Relaxed surfaces of Fe5Ge (P-3m1)

Miller indices refer to the conventional cell with roughly a = 4.0 Å, c = 5.0 Å. A slab's termination, or an adsorbate's site, needn't be the most stable one. Unless it was free, the lattice is the bulk crystal's, which may come from another functional.

A (0001) slab (20 Fe and 4 Ge atoms, net moment 52.9 μB), relaxed in r2SCAN:
24
Lattice="4.0704 0 0 0 7.0501 0 0 0 24.1479" pbc="T T F"
Ge 0 7.048 7.24
Fe 2.035 5.796 7.931
Fe 0 2.423 8.041
Fe 2.035 1.082 8.718
Fe 0 4.812 8.801
Fe 2.035 3.506 9.346
Fe 0 0.028 9.686
Fe 0 2.384 10.426
Fe 2.035 5.861 10.438
Fe 2.035 1.153 11.195
Fe 0 4.73 11.211
Ge 2.035 3.518 11.93
Ge 0 0.007 12.218
Fe 2.035 5.845 12.937
Fe 0 2.372 12.953
Fe 2.035 1.141 13.722
Fe 0 4.714 13.71
Fe 2.035 3.497 14.462
Fe 0 0.019 14.802
Fe 2.035 5.763 15.347
Fe 0 2.443 15.43
Fe 2.035 1.102 16.107
Fe 0 4.779 16.217
Ge 2.035 3.527 16.908

A (0001) slab with C added as an adsorbate (1 C, 40 Fe and 8 Ge atoms, net moment 104.9 μB), relaxed in r2SCAN with the first 26 atoms held:
49
Lattice="4.0704 7.0501 0 -4.0704 7.0501 0 0 0 24.1479" pbc="T T F"
Ge 0 7.048 5.99
Ge 0 14.098 5.99
Fe -2.035 5.796 6.681
Fe 2.035 5.796 6.681
Fe 0 2.423 6.791
Fe 0 9.473 6.791
Fe -2.035 8.132 7.468
Fe 2.035 8.132 7.468
Fe 0 4.812 7.551
Fe 0 11.862 7.551
Fe -2.035 10.556 8.096
Fe 2.035 10.556 8.096
Fe 0 0.028 8.436
Fe 0 7.078 8.436
Fe 0 2.384 9.176
Fe -2.035 5.861 9.188
Fe 2.035 5.861 9.188
Fe 0 9.435 9.176
Fe -2.035 8.204 9.945
Fe 2.035 8.204 9.945
Fe 0 4.73 9.961
Fe 0 11.78 9.961
Ge -2.035 10.569 10.68
Ge 2.035 10.569 10.68
Ge 0 0.007 10.968
Ge 0 7.057 10.968
Fe -0.002 2.367 11.7
Fe -2.041 5.842 11.687
Fe 2.022 5.843 11.691
Fe 0.007 9.425 11.715
Fe -0.018 4.7 12.451
Fe -2.024 8.192 12.454
Fe 2.029 8.18 12.477
Fe -0.022 11.766 12.474
Fe -2.047 10.521 13.208
Fe 2.027 10.532 13.207
Fe -4.035 7.079 13.545
Fe -0.029 7.062 13.544
Fe -2.06 5.73 14.095
Fe 1.896 5.704 14.099
Fe -0.02 2.426 14.159
Fe -0.007 9.484 14.205
Fe -2.008 8.137 14.828
Fe 2.057 8.132 14.892
Fe -0.073 4.714 14.993
Fe -0.123 11.886 15.027
C 3.177 6.606 15.096
Ge 1.984 3.454 15.653
Ge 1.932 10.564 15.658

A (0001) slab with O added as an adsorbate (40 Fe, 8 Ge and 1 O atoms, net moment 106.7 μB), relaxed in r2SCAN with the first 26 atoms held:
49
Lattice="4.0704 7.0501 0 -4.0704 7.0501 0 0 0 24.1479" pbc="T T F"
Ge 0 7.048 5.99
Ge 0 14.098 5.99
Fe -2.035 5.796 6.681
Fe 2.035 5.796 6.681
Fe 0 2.423 6.791
Fe 0 9.473 6.791
Fe -2.035 8.132 7.468
Fe 2.035 8.132 7.468
Fe 0 4.812 7.551
Fe 0 11.862 7.551
Fe -2.035 10.556 8.096
Fe 2.035 10.556 8.096
Fe 0 0.028 8.436
Fe 0 7.078 8.436
Fe 0 2.384 9.176
Fe -2.035 5.861 9.188
Fe 2.035 5.861 9.188
Fe 0 9.435 9.176
Fe -2.035 8.204 9.945
Fe 2.035 8.204 9.945
Fe 0 4.73 9.961
Fe 0 11.78 9.961
Ge -2.035 10.569 10.68
Ge 2.035 10.569 10.68
Ge 0 0.007 10.968
Ge 0 7.057 10.968
Fe -0.003 2.368 11.69
Fe -2.04 5.841 11.68
Fe 2.027 5.844 11.684
Fe 0.004 9.423 11.716
Fe -0.004 4.711 12.453
Fe -2.032 8.188 12.458
Fe 2.033 8.188 12.482
Fe -0.013 11.769 12.478
Fe -2.031 10.527 13.21
Fe 2.033 10.532 13.218
Fe -0.018 7.079 13.54
Fe -4.043 7.077 13.568
Fe 0.011 2.44 14.135
Fe -2.038 5.741 14.079
Fe 1.918 5.718 14.101
Fe 0.016 9.503 14.215
Fe -1.983 8.137 14.833
Fe 2.087 8.173 14.914
Fe -0.065 4.709 14.968
Fe -0.078 11.886 15.046
O 3.155 6.611 15.288
Ge 1.978 3.436 15.662
Ge 1.944 10.584 15.677

A (0001) slab (40 Fe and 8 Ge atoms, net moment 106.3 μB), relaxed in r2SCAN with the first 26 atoms held:
48
Lattice="4.0704 7.0501 0 -4.0704 7.0501 0 0 0 24.1479" pbc="T T F"
Ge 0 7.048 5.99
Ge 0 14.098 5.99
Fe -2.035 5.796 6.681
Fe 2.035 5.796 6.681
Fe 0 2.423 6.791
Fe 0 9.473 6.791
Fe -2.035 8.132 7.468
Fe 2.035 8.132 7.468
Fe 0 4.812 7.551
Fe 0 11.862 7.551
Fe -2.035 10.556 8.096
Fe 2.035 10.556 8.096
Fe 0 0.028 8.436
Fe 0 7.078 8.436
Fe 0 2.384 9.176
Fe -2.035 5.861 9.188
Fe 2.035 5.861 9.188
Fe 0 9.435 9.176
Fe -2.035 8.204 9.945
Fe 2.035 8.204 9.945
Fe 0 4.73 9.961
Fe 0 11.78 9.961
Ge -2.035 10.569 10.68
Ge 2.035 10.569 10.68
Ge 0 0.007 10.968
Ge 0 7.057 10.968
Fe 0 2.37 11.701
Fe -2.036 5.843 11.683
Fe 2.036 5.845 11.685
Fe 0.001 9.421 11.702
Fe 0.001 4.713 12.46
Fe -2.034 8.187 12.469
Fe 2.036 8.186 12.471
Fe 0 11.764 12.462
Fe -2.032 10.541 13.21
Fe 2.036 10.541 13.208
Fe -0.002 0.016 13.552
Fe 0.003 7.068 13.551
Fe -2.034 5.757 14.094
Fe 2.033 5.755 14.093
Fe 0.005 2.44 14.176
Fe 0.006 9.489 14.18
Fe -2.034 8.148 14.855
Fe 2.044 8.145 14.853
Fe 0.001 4.773 14.973
Fe 0.001 11.825 14.965
Ge -2.032 10.568 15.656
Ge 2.032 10.569 15.651
